Relaxed point defects in TaTi4O12Cu3 (P63/mcm)

Each is one defect in a periodic cell, named by the atoms that it adds and removes. Nearby atoms may have rearranged, and its site needn't be the most stable one. Unless it was free, the lattice is the bulk crystal's, which may come from another functional.

One O vacancy (Cu18O71Ta6Ti24, charge +2), loosely relaxed in r2SCAN:
119
Lattice="7.6275 4.4037 0 0 8.8074 0 0 0 20.2438" pbc="T T T"
O 1.711 2.996 1.066
O 4.189 4.404 1.138
O 1.711 5.811 1.068
O 6.825 5.83 1.14
O 4.279 7.407 1.147
O 6.774 8.807 1.138
O 4.276 10.215 1.14
O 6.826 11.786 1.137
O 1.76 8.807 1.168
Ti 2.479 1.623 1.968
Ti 2.479 7.183 1.973
Ti 5.086 2.941 2.199
Ti 5.087 5.871 2.199
Ti 7.605 7.356 2.245
Ti 7.602 10.264 2.227
O 1.065 1.637 3.199
O 3.529 2.579 3.241
O 3.527 6.22 3.24
O 1.065 7.175 3.197
O 0.658 4.408 3.255
O 5.647 4.405 3.273
O 6.077 7.124 3.259
O 6.082 10.494 3.251
Cu 0.888 1.607 5.022
Cu 3.393 2.892 5.042
Cu 3.401 5.917 5.044
Cu 0.889 7.2 5.019
Cu 0.81 4.404 5.092
Cu 5.799 4.405 5.102
Cu 6.075 7.123 5.069
Cu 6.075 10.488 5.06
Cu 4.952 8.81 6.533
O 0.892 1.693 6.845
O 0.893 7.117 6.844
O 3.071 8.81 6.818
O 3.466 2.75 6.864
O 0.545 4.405 6.902
O 5.661 4.407 6.914
O 3.469 6.064 6.865
O 5.977 7.164 6.896
O 5.979 10.456 6.889
Ti 2.466 1.455 7.862
Ti 2.471 7.356 7.857
Ti 5.009 2.964 7.978
Ti 5.013 5.848 7.985
Ti 7.605 7.343 7.993
Ti 7.605 10.277 7.986
O 1.664 2.968 8.992
O 4.149 4.404 9.012
O 1.665 5.84 8.991
O 6.749 5.841 8.998
O 4.201 7.388 8.978
O 1.589 8.81 8.969
O 6.687 8.81 8.996
O 4.203 10.229 8.974
O 6.749 11.776 8.997
Ta 7.6 4.402 10.127
Ta 2.458 4.41 10.158
Ta 4.995 8.811 10.151
O 0.777 1.439 11.248
O 3.317 2.972 11.246
O 0.827 4.403 11.243
O 5.917 4.404 11.237
O 3.319 5.836 11.243
O 5.862 7.376 11.25
O 3.367 8.807 11.24
O 5.863 10.241 11.247
O 0.776 7.371 11.25
Ti 2.481 1.479 12.323
Ti 5.026 2.944 12.298
Ti 5.03 5.867 12.299
Ti 2.481 7.334 12.326
Ti 7.556 7.334 12.323
Ti 7.556 10.283 12.327
O 4.075 7.148 13.347
O 4.075 10.468 13.347
O 1.529 2.749 13.361
O 4.41 4.405 13.351
O 1.531 6.059 13.361
O 6.616 6.057 13.355
O 1.86 8.808 13.355
O 6.955 8.808 13.374
O 6.614 11.558 13.355
Cu 4.216 7.355 15.147
Cu 4.22 10.258 15.148
Cu 1.678 2.959 15.165
Cu 4.213 4.408 15.16
Cu 1.684 5.847 15.167
Cu 6.786 5.851 15.155
Cu 1.657 8.811 15.159
Cu 6.792 8.81 15.189
Cu 6.781 11.767 15.153
O 1.619 2.749 16.985
O 4.48 4.405 16.974
O 1.621 6.057 16.988
O 6.722 6.054 16.975
O 4.157 7.169 16.966
O 1.921 8.807 16.97
O 7.035 8.809 17.003
O 4.159 10.446 16.968
O 6.721 11.561 16.972
Ti 0.034 2.939 18.028
Ti 0.036 5.877 18.03
Ti 5.126 5.9 17.952
Ti 2.551 7.355 18.001
Ti 2.551 10.262 17.998
Ti 5.126 11.719 17.952
O 0.874 1.425 19.119
O 3.413 2.96 19.09
O 0.93 4.403 19.097
O 6.007 4.403 19.101
O 3.415 5.85 19.096
O 0.872 7.383 19.116
O 5.942 7.372 19.102
O 3.466 8.807 19.093
O 5.944 10.246 19.105
Ta 2.633 4.406 20.092
Ta 7.584 4.41 20.203
Ta 5.118 8.81 20.189

One O vacancy (Cu18O71Ta6Ti24, charge +3, atomic moments summing to 1 μB), relaxed in r2SCAN:
119
Lattice="7.6275 4.4037 0 0 8.8074 0 0 0 20.2438" pbc="T T T"
O 1.705 2.997 1.071
O 4.192 4.404 1.139
O 1.705 5.809 1.072
O 6.817 5.834 1.145
O 4.278 7.404 1.15
O 6.773 8.807 1.143
O 4.274 10.218 1.141
O 6.82 11.783 1.143
O 1.765 8.809 1.179
Ti 2.48 1.624 1.962
Ti 2.478 7.183 1.967
Ti 5.082 2.938 2.184
Ti 5.08 5.872 2.182
Ti 7.604 7.359 2.227
Ti 7.601 10.263 2.219
O 1.066 1.648 3.204
O 3.534 2.564 3.248
O 3.531 6.232 3.244
O 1.067 7.166 3.203
O 0.64 4.404 3.263
O 5.62 4.404 3.276
O 6.089 7.103 3.275
O 6.089 10.509 3.264
Cu 0.932 1.661 5.023
Cu 3.401 2.876 5.041
Cu 3.403 5.934 5.04
Cu 0.925 7.156 5.022
Cu 0.801 4.408 5.096
Cu 5.715 4.399 5.102
Cu 6.103 6.998 5.078
Cu 6.098 10.574 5.069
Cu 4.977 8.807 6.547
O 0.895 1.71 6.843
O 0.898 7.103 6.845
O 3.074 8.81 6.8
O 3.478 2.743 6.859
O 0.551 4.404 6.902
O 5.649 4.41 6.913
O 3.483 6.073 6.859
O 5.97 7.192 6.873
O 5.984 10.44 6.879
Ti 2.479 1.456 7.864
Ti 2.483 7.356 7.855
Ti 0.004 2.948 8.016
Ti 5.014 2.961 7.995
Ti 5.007 5.84 8.011
Ti 0.002 5.866 8.005
O 1.672 2.963 8.989
O 4.159 4.402 9.012
O 1.673 5.846 8.987
O 6.75 5.849 8.98
O 4.209 7.384 8.965
O 1.598 8.811 8.954
O 6.688 8.806 8.985
O 4.207 10.231 8.963
O 6.751 11.77 8.986
Ta 7.605 4.403 10.131
Ta 2.462 4.412 10.182
Ta 5.006 8.812 10.164
O 0.779 1.438 11.239
O 3.319 2.975 11.24
O 0.829 4.404 11.239
O 5.924 4.405 11.23
O 3.322 5.835 11.238
O 0.779 7.374 11.243
O 5.863 7.379 11.244
O 3.372 8.807 11.232
O 5.865 10.238 11.241
Ti 2.485 1.478 12.327
Ti 5.031 2.947 12.305
Ti 5.037 5.866 12.307
Ti 2.486 7.337 12.332
Ti 7.561 7.333 12.333
Ti 7.561 10.287 12.337
O 4.407 4.406 13.348
O 4.08 7.151 13.343
O 1.858 8.809 13.349
O 4.079 10.465 13.342
O 1.534 2.753 13.355
O 1.536 6.056 13.356
O 6.621 6.052 13.354
O 6.954 8.809 13.372
O 6.618 11.564 13.353
Cu 4.196 7.347 15.147
Cu 4.198 10.269 15.147
Cu 1.668 2.954 15.163
Cu 4.207 4.41 15.157
Cu 6.775 5.847 15.157
Cu 1.675 5.852 15.165
Cu 1.653 8.812 15.156
Cu 6.794 8.811 15.189
Cu 6.766 11.769 15.156
O 1.61 2.748 16.984
O 4.473 4.405 16.972
O 1.612 6.059 16.987
O 6.714 6.055 16.976
O 4.148 7.166 16.968
O 1.915 8.808 16.968
O 7.03 8.809 17.003
O 4.149 10.45 16.968
O 6.712 11.56 16.974
Ti 0.028 2.938 18.026
Ti 0.03 5.878 18.028
Ti 5.119 5.898 17.951
Ti 2.542 7.357 18
Ti 2.543 10.262 17.997
Ti 5.117 11.722 17.951
O 0.867 1.422 19.122
O 3.407 2.961 19.09
O 0.929 4.403 19.1
O 6.006 4.403 19.105
O 3.41 5.849 19.095
O 0.863 7.386 19.119
O 5.935 7.374 19.102
O 3.463 8.806 19.094
O 5.938 10.244 19.106
Ta 2.625 4.406 20.092
Ta 7.582 4.41 20.199
Ta 5.11 8.811 20.185

One Ti vacancy (Cu18O72Ta6Ti23, charge -4), loosely relaxed in r2SCAN:
119
Lattice="7.6275 4.4037 0 0 8.8074 0 0 0 20.2438" pbc="T T T"
Ta 2.572 4.379 0.105
Ta 7.595 4.385 0.106
Ta 5.095 8.849 0.104
O 6.69 8.932 1.045
O 1.847 2.962 1.055
O 4.21 4.389 1.119
O 6.731 5.729 1.052
O 1.722 5.817 1.125
O 4.283 7.392 1.129
O 1.639 8.82 1.118
O 4.268 10.254 1.123
O 6.781 11.781 1.118
Ti 5.081 2.939 2.172
Ti 2.27 1.561 2.275
Ti 0.053 5.589 2.276
Ti 5.312 6.061 2.269
Ti 2.547 7.338 2.263
O 3.49 2.743 3.25
O 3.508 6.055 3.22
O 0.947 7.15 3.217
O 3.179 8.82 3.22
O 6.052 10.465 3.249
O 5.709 4.412 3.255
O 0.917 1.52 3.371
O 0.753 4.435 3.376
O 5.958 7.233 3.384
Cu 3.379 2.928 5.044
Cu 5.916 4.406 5.047
Cu 3.439 5.867 5.018
Cu 0.814 7.317 5.017
Cu 3.358 8.845 5.018
Cu 5.95 10.285 5.042
Cu 0.78 1.466 5.126
Cu 0.89 4.334 5.127
Cu 5.965 7.412 5.135
O 0.93 1.649 6.938
O 3.487 2.755 6.878
O 0.649 4.386 6.937
O 5.72 4.412 6.878
O 3.512 6.062 6.857
O 0.948 7.144 6.856
O 6.044 7.183 6.944
O 3.163 8.82 6.856
O 6.043 10.454 6.876
Ti 2.54 1.468 7.908
Ti 5.084 2.937 7.884
Ti 0.001 5.872 7.906
Ti 5.084 5.875 7.911
Ti 2.541 7.34 7.864
Ti 0 2.937 7.976
O 1.726 2.966 9.023
O 4.196 4.404 8.996
O 1.726 5.841 8.989
O 6.789 5.829 9.021
O 4.246 7.383 8.993
O 1.656 8.797 8.995
O 6.741 8.824 9.026
O 4.26 10.239 8.989
O 6.799 11.783 8.991
Ta 2.549 4.42 10.117
Ta 0.01 8.794 10.117
Ta 5.07 8.807 10.117
O 0.829 1.431 11.242
O 3.372 2.975 11.244
O 0.889 4.404 11.239
O 5.973 4.401 11.238
O 3.377 5.842 11.242
O 0.83 7.369 11.245
O 5.912 7.378 11.245
O 3.422 8.809 11.239
O 5.912 10.241 11.242
Ti 2.542 1.474 12.323
Ti 0.001 2.936 12.323
Ti 5.086 2.935 12.311
Ti 5.092 5.87 12.323
Ti 2.544 7.34 12.337
Ti 7.625 10.272 12.325
O 4.452 4.404 13.337
O 1.59 6.052 13.348
O 6.676 6.055 13.349
O 4.135 7.156 13.349
O 4.134 10.456 13.336
O 6.675 11.56 13.337
O 1.588 2.752 13.351
O 1.91 8.809 13.351
O 6.998 8.806 13.354
Cu 1.66 2.914 15.178
Cu 4.283 4.424 15.156
Cu 1.682 5.894 15.173
Cu 6.767 5.909 15.176
Cu 4.215 7.316 15.174
Cu 1.734 8.81 15.176
Cu 6.829 8.8 15.182
Cu 4.199 10.296 15.155
Cu 6.761 11.705 15.157
O 4.484 4.419 16.942
O 4.108 10.48 16.94
O 6.675 11.528 16.943
O 1.569 2.726 16.968
O 1.587 6.076 16.963
O 6.666 6.093 16.966
O 4.12 7.141 16.964
O 1.932 8.804 16.967
O 7.033 8.802 16.972
Ti 5.086 2.936 18.039
Ti 2.535 1.468 18.075
Ti 0.001 2.935 18.114
Ti 0.008 5.868 18.073
Ti 5.09 5.879 18.076
Ti 2.547 7.341 18.088
O 3.398 2.968 19.04
O 5.96 4.386 19.04
O 5.905 10.267 19.041
O 0.839 1.449 19.081
O 0.878 4.407 19.083
O 3.406 5.874 19.08
O 0.844 7.332 19.078
O 5.922 7.361 19.08
O 3.389 8.82 19.08

One Ti vacancy (Cu18O72Ta6Ti23, charge -3, atomic moments summing to 1 μB), loosely relaxed in r2SCAN:
119
Lattice="7.6275 4.4037 0 0 8.8074 0 0 0 20.2438" pbc="T T T"
Ta 2.567 4.375 0.086
Ta 7.59 4.388 0.086
Ta 5.101 8.848 0.088
O 6.689 8.929 1.048
O 1.85 2.962 1.056
O 4.212 4.392 1.116
O 6.729 5.727 1.052
O 1.724 5.821 1.126
O 4.28 7.39 1.126
O 1.64 8.816 1.117
O 4.268 10.253 1.12
O 6.78 11.779 1.114
Ti 5.082 2.942 2.128
Ti 2.543 7.341 2.219
Ti 2.27 1.561 2.266
Ti 0.052 5.582 2.273
Ti 5.311 6.059 2.258
O 3.489 2.739 3.237
O 5.704 4.412 3.24
O 3.512 6.06 3.218
O 0.955 7.148 3.216
O 3.173 8.815 3.219
O 6.053 10.467 3.241
O 0.905 1.523 3.365
O 0.759 4.433 3.381
O 5.966 7.24 3.385
Cu 3.425 2.872 5.023
Cu 5.837 4.406 5.027
Cu 3.49 5.983 5.012
Cu 0.901 7.246 5.012
Cu 3.258 8.831 5.016
Cu 5.974 10.324 5.024
Cu 0.873 1.522 5.116
Cu 0.826 4.349 5.13
Cu 5.933 7.374 5.128
O 0.938 1.665 6.932
O 3.494 2.743 6.862
O 0.634 4.386 6.939
O 5.703 4.415 6.863
O 3.518 6.08 6.855
O 0.96 7.131 6.855
O 6.048 7.175 6.938
O 3.147 8.817 6.859
O 6.05 10.465 6.86
Ti 2.54 1.472 7.922
Ti 5.083 2.937 7.888
Ti 5.085 5.871 7.924
Ti 2.541 7.34 7.889
Ti 7.625 10.276 7.919
Ti 7.625 7.341 7.992
O 1.725 2.962 9.021
O 4.198 4.401 8.989
O 1.722 5.844 8.989
O 6.785 5.832 9.016
O 4.245 7.377 8.995
O 1.659 8.801 8.995
O 6.743 8.825 9.024
O 4.261 10.244 8.983
O 6.795 11.781 8.984
Ta 2.549 4.42 10.132
Ta 0.009 8.792 10.131
Ta 5.068 8.807 10.131
O 0.825 1.427 11.245
O 3.369 2.976 11.245
O 0.892 4.402 11.241
O 5.975 4.401 11.237
O 3.374 5.839 11.244
O 0.828 7.371 11.247
O 5.91 7.382 11.247
O 3.424 8.808 11.241
O 5.911 10.237 11.243
Ti 2.54 1.474 12.332
Ti 0 2.935 12.333
Ti 5.085 2.935 12.317
Ti 5.092 5.87 12.331
Ti 7.624 10.27 12.334
Ti 2.544 7.34 12.351
O 4.45 4.403 13.339
O 4.134 10.453 13.337
O 6.675 11.562 13.339
O 1.588 2.752 13.357
O 1.59 6.05 13.354
O 6.676 6.053 13.354
O 4.136 7.157 13.355
O 1.908 8.809 13.358
O 6.997 8.806 13.361
Cu 1.661 2.911 15.186
Cu 4.281 4.422 15.158
Cu 1.684 5.896 15.18
Cu 6.766 5.908 15.182
Cu 4.215 7.314 15.181
Cu 1.734 8.807 15.186
Cu 6.831 8.799 15.191
Cu 4.2 10.296 15.156
Cu 6.764 11.703 15.158
O 4.485 4.418 16.945
O 4.109 10.478 16.943
O 6.677 11.527 16.946
O 1.57 2.726 16.977
O 1.588 6.076 16.971
O 6.668 6.091 16.973
O 4.121 7.141 16.972
O 1.932 8.803 16.976
O 7.033 8.8 16.981
Ti 5.086 11.741 18.033
Ti 2.535 1.464 18.076
Ti 0.001 2.933 18.114
Ti 0.011 5.869 18.072
Ti 5.087 5.879 18.075
Ti 2.548 7.341 18.096
O 3.398 2.972 19.043
O 5.964 4.384 19.043
O 5.904 10.264 19.043
O 0.839 1.446 19.087
O 0.882 4.406 19.09
O 3.407 5.872 19.085
O 0.843 7.331 19.083
O 5.921 7.363 19.084
O 3.39 8.819 19.084

One Ta vacancy (Cu18O72Ta5Ti24, charge -5), loosely relaxed in r2SCAN:
119
Lattice="7.6275 4.4037 0 0 8.8074 0 0 0 20.2438" pbc="T T T"
Ta 2.538 4.409 0.023
O 4.256 7.386 1.124
O 6.733 8.812 1.124
O 4.258 10.235 1.125
O 1.727 2.997 1.165
O 4.17 4.405 1.163
O 1.727 5.815 1.167
O 6.662 6.075 1.177
O 1.91 8.812 1.183
O 6.665 11.552 1.178
Ti 2.537 7.395 2.149
Ti 2.539 10.23 2.149
Ti 5.13 11.728 2.148
Ti 5.128 5.886 2.152
Ti 7.589 7.307 2.154
Ti 7.586 10.313 2.154
O 0.943 1.639 3.241
O 5.738 4.406 3.24
O 0.942 7.176 3.241
O 3.522 2.705 3.29
O 0.571 4.409 3.285
O 3.519 6.11 3.288
O 6.033 7.162 3.325
O 3.185 8.812 3.323
O 6.032 10.457 3.326
Cu 0.875 1.507 5.033
Cu 5.883 4.401 5.033
Cu 0.873 7.302 5.034
Cu 3.421 2.889 5.065
Cu 0.776 4.403 5.06
Cu 3.424 5.924 5.062
Cu 5.911 7.386 5.097
Cu 3.434 8.806 5.096
Cu 5.913 10.231 5.098
O 0.956 1.656 6.871
O 3.493 2.758 6.899
O 0.635 4.404 6.895
O 5.713 4.404 6.87
O 3.494 6.052 6.896
O 0.955 7.154 6.872
O 6.03 7.171 6.914
O 3.191 8.808 6.912
O 6.031 10.445 6.915
Ti 2.537 1.471 7.909
Ti 0.004 2.933 7.909
Ti 5.084 2.942 7.909
Ti 0.005 5.875 7.909
Ti 5.084 5.866 7.908
Ti 2.537 7.337 7.909
O 1.714 2.971 9.005
O 4.199 4.405 9.009
O 1.716 5.835 9.002
O 6.804 5.83 8.995
O 4.256 7.373 9.005
O 1.65 8.808 9.002
O 6.744 8.808 9.009
O 4.256 10.241 9.004
O 6.803 11.784 8.998
Ta 0 0 10.124
Ta 2.543 4.404 10.128
Ta 5.085 8.807 10.118
O 0.825 1.428 11.246
O 3.371 2.969 11.241
O 0.883 4.403 11.235
O 5.976 4.403 11.242
O 3.373 5.838 11.239
O 0.824 7.38 11.248
O 5.913 7.375 11.242
O 3.428 8.806 11.236
O 5.914 10.24 11.239
Ti 5.091 5.874 12.335
Ti 2.543 7.345 12.336
Ti 7.623 7.336 12.335
Ti 2.544 10.269 12.335
Ti 7.623 10.278 12.335
Ti 5.091 11.74 12.335
O 1.597 2.765 13.33
O 4.437 4.404 13.331
O 1.598 6.04 13.329
O 4.133 7.159 13.347
O 6.993 8.807 13.349
O 4.135 10.453 13.345
O 6.672 6.058 13.372
O 1.915 8.807 13.374
O 6.672 11.555 13.372
Cu 1.713 2.98 15.147
Cu 4.194 4.407 15.146
Cu 1.718 5.826 15.146
Cu 6.754 5.911 15.209
Cu 4.203 7.288 15.181
Cu 1.745 8.811 15.211
Cu 6.852 8.809 15.184
Cu 4.206 10.325 15.179
Cu 6.752 11.705 15.21
O 1.595 2.758 16.919
O 4.442 4.404 16.919
O 1.594 6.052 16.917
O 6.685 6.039 17.003
O 4.108 7.103 16.955
O 1.89 8.809 17.004
O 7.056 8.807 16.958
O 4.107 10.511 16.954
O 6.684 11.577 17.002
Ti 2.499 1.486 18.094
Ti 0.041 2.903 18.09
Ti 5.091 2.989 18.096
Ti 5.091 5.819 18.094
Ti 0.038 5.909 18.089
Ti 2.498 7.327 18.091
O 0.962 1.663 19.066
O 3.369 2.979 19.118
O 0.895 4.403 19.119
O 5.719 4.405 19.062
O 3.371 5.831 19.119
O 0.965 7.141 19.068
O 5.9 7.399 19.076
O 3.457 8.809 19.08
O 5.901 10.219 19.078
Ta 5.092 8.806 20.218

One interstitial Cu atom (Cu19O72Ta6Ti24, charge +1), loosely relaxed in r2SCAN:
121
Lattice="7.6275 4.4037 0 0 8.8074 0 0 0 20.2438" pbc="T T T"
O 1.714 2.97 1.109
O 4.199 4.405 1.107
O 1.714 5.839 1.11
O 6.806 5.825 1.124
O 4.255 7.371 1.109
O 1.642 8.81 1.119
O 6.746 8.808 1.107
O 4.256 10.243 1.11
O 6.804 11.791 1.122
Ti 7.617 10.253 2.144
Ti 5.064 5.895 2.151
Ti 2.562 7.337 2.153
Ti 7.616 7.368 2.15
Ti 2.562 10.282 2.151
Ti 5.064 11.725 2.159
O 3.502 2.737 3.224
O 0.615 4.406 3.222
O 3.503 6.073 3.223
O 6.053 7.129 3.223
O 3.138 8.809 3.222
O 6.055 10.49 3.222
O 0.966 1.679 3.26
O 5.685 4.406 3.261
O 0.964 7.134 3.258
Cu 7.622 4.408 3.548
Cu 0.779 4.405 5.048
Cu 5.969 7.282 5.047
Cu 3.319 8.807 5.046
Cu 5.972 10.334 5.046
Cu 0.968 1.668 5.114
Cu 3.415 2.891 5.052
Cu 5.694 4.402 5.114
Cu 3.418 5.923 5.051
Cu 0.963 7.143 5.114
O 0.968 1.677 6.916
O 3.507 2.734 6.873
O 0.605 4.405 6.87
O 5.686 4.405 6.914
O 3.508 6.078 6.872
O 0.966 7.135 6.915
O 6.05 7.135 6.869
O 3.15 8.809 6.867
O 6.05 10.483 6.868
Ti 5.083 5.88 7.944
Ti 2.55 7.343 7.941
Ti 7.621 7.345 7.942
Ti 2.55 10.273 7.943
Ti 7.621 10.271 7.941
Ti 5.083 11.736 7.944
O 1.715 2.974 9.004
O 4.197 4.405 9.009
O 1.716 5.834 9.001
O 6.798 5.84 8.998
O 4.257 7.376 9
O 1.662 8.809 9.004
O 6.74 8.809 9.003
O 4.259 10.24 8.997
O 6.797 11.775 9
Ta 0.001 0 10.13
Ta 2.542 4.405 10.125
Ta 5.086 8.808 10.138
O 0.831 1.434 11.247
O 0.882 4.403 11.247
O 5.972 4.403 11.243
O 3.375 5.841 11.25
O 0.83 7.374 11.249
O 5.915 7.373 11.25
O 3.428 8.807 11.243
O 5.916 10.242 11.247
O 3.374 2.967 11.252
Ti 2.544 1.47 12.31
Ti 0.001 2.936 12.311
Ti 5.084 2.936 12.311
Ti 0.002 5.871 12.311
Ti 5.085 5.872 12.311
Ti 2.543 7.338 12.31
O 1.586 2.744 13.355
O 4.463 4.404 13.355
O 1.587 6.062 13.356
O 6.67 6.064 13.357
O 4.129 7.148 13.356
O 1.924 8.807 13.355
O 7.004 8.807 13.357
O 4.13 10.465 13.356
O 6.669 11.549 13.356
Cu 1.693 2.948 15.159
Cu 4.233 4.408 15.158
Cu 1.699 5.859 15.16
Cu 6.776 5.874 15.164
Cu 4.239 7.357 15.16
Cu 1.715 8.81 15.161
Cu 6.771 8.811 15.161
Cu 4.245 10.255 15.16
Cu 6.77 11.738 15.162
O 1.589 2.754 16.974
O 4.451 4.404 16.972
O 1.59 6.052 16.976
O 6.673 6.059 16.981
O 4.133 7.158 16.976
O 1.916 8.807 16.977
O 6.994 8.807 16.977
O 4.135 10.455 16.977
O 6.672 11.555 16.979
Ti 2.541 1.476 17.999
Ti 0.001 2.941 18.006
Ti 5.08 2.939 18
Ti 0.003 5.87 18.004
Ti 5.08 5.872 18.002
Ti 2.54 7.333 18.002
O 0.832 1.434 19.09
O 3.372 2.97 19.089
O 0.884 4.403 19.098
O 5.969 4.402 19.095
O 3.374 5.838 19.093
O 0.83 7.374 19.087
O 5.912 7.377 19.098
O 3.428 8.806 19.104
O 5.915 10.239 19.101
Ta 2.543 4.404 20.203
Ta 7.623 4.407 20.176
Ta 5.076 8.812 20.156

One interstitial Ti atom (Cu18O72Ta6Ti25, charge +4), loosely relaxed in r2SCAN:
121
Lattice="7.6275 4.4037 0 0 8.8074 0 0 0 20.2438" pbc="T T T"
O 1.704 2.948 1.179
O 4.22 4.403 1.178
O 1.702 5.859 1.179
O 4.249 7.359 1.153
O 6.756 8.807 1.154
O 4.25 10.255 1.152
O 6.868 5.717 1.275
O 1.511 8.808 1.274
O 6.873 11.898 1.274
Ti 5.02 5.923 2.18
Ti 2.623 7.317 2.185
Ti 7.603 7.42 2.191
Ti 7.611 10.194 2.175
Ti 2.619 10.307 2.174
Ti 5.024 11.686 2.191
Ti 0.006 8.805 2.727
O 0.903 1.565 3.308
O 3.5 2.741 3.282
O 0.625 4.406 3.278
O 5.82 4.404 3.306
O 3.501 6.065 3.28
O 6.056 7.119 3.263
O 0.901 7.242 3.31
O 3.131 8.809 3.257
O 6.059 10.495 3.261
Cu 0.848 1.442 5.149
Cu 3.416 2.89 5.111
Cu 0.79 4.404 5.109
Cu 5.935 4.4 5.147
Cu 3.421 5.917 5.11
Cu 5.974 7.27 5.101
Cu 3.304 8.807 5.097
Cu 5.975 10.344 5.1
Cu 0.833 7.373 5.152
O 0.962 1.666 6.923
O 3.505 2.733 6.906
O 0.609 4.402 6.904
O 5.697 4.403 6.923
O 3.507 6.074 6.905
O 0.961 7.14 6.923
O 6.052 7.129 6.901
O 3.142 8.806 6.899
O 6.053 10.486 6.9
Ti 5.084 5.877 7.986
Ti 2.55 7.339 7.984
Ti 7.623 7.342 7.984
Ti 2.549 10.272 7.985
Ti 7.624 10.268 7.984
Ti 5.084 11.735 7.985
O 1.712 2.964 9.019
O 4.204 4.403 9.022
O 1.713 5.839 9.016
O 6.795 5.843 9.021
O 4.255 7.37 9.019
O 1.666 8.806 9.025
O 6.746 8.805 9.021
O 4.256 10.241 9.017
O 6.795 11.768 9.023
Ta 2.543 4.402 10.147
Ta 0 8.806 10.149
Ta 5.085 8.806 10.158
O 0.831 1.431 11.267
O 3.375 2.965 11.266
O 0.885 4.401 11.261
O 5.973 4.401 11.264
O 3.376 5.838 11.264
O 0.831 7.372 11.268
O 5.917 7.37 11.266
O 3.429 8.805 11.261
O 5.918 10.241 11.264
Ti 2.543 1.469 12.314
Ti 0.001 2.933 12.315
Ti 0.002 5.872 12.315
Ti 5.086 5.871 12.315
Ti 2.542 7.337 12.314
Ti 5.085 11.743 12.315
O 1.587 2.741 13.366
O 4.465 4.401 13.365
O 1.588 6.06 13.368
O 6.669 6.067 13.381
O 4.129 7.143 13.368
O 1.93 8.805 13.377
O 7.01 8.805 13.368
O 4.129 10.465 13.368
O 6.668 11.541 13.379
Cu 4.193 4.405 15.149
Cu 1.713 2.975 15.152
Cu 1.716 5.831 15.156
Cu 6.801 5.835 15.176
Cu 4.266 7.393 15.152
Cu 1.663 8.806 15.168
Cu 6.722 8.808 15.151
Cu 4.269 10.219 15.155
Cu 6.798 11.773 15.172
O 1.6 2.775 16.978
O 4.422 4.404 16.974
O 1.601 6.033 16.981
O 6.683 6.036 17.005
O 4.148 7.19 16.981
O 1.89 8.807 16.997
O 6.955 8.808 16.979
O 4.149 10.425 16.983
O 6.681 11.577 17.001
Ti 2.552 1.483 17.958
Ti 5.063 2.934 17.957
Ti 0.006 2.956 17.961
Ti 0.006 5.854 17.96
Ti 5.063 5.875 17.956
Ti 2.553 7.325 17.96
O 0.839 1.446 19.115
O 3.365 2.98 19.117
O 0.892 4.402 19.122
O 5.948 4.402 19.119
O 3.368 5.828 19.119
O 0.836 7.363 19.113
O 5.915 7.371 19.136
O 3.419 8.806 19.144
O 5.918 10.245 19.139
Ta 7.62 4.406 19.999
Ta 5.081 8.809 20.095
Ta 2.54 4.405 20.19
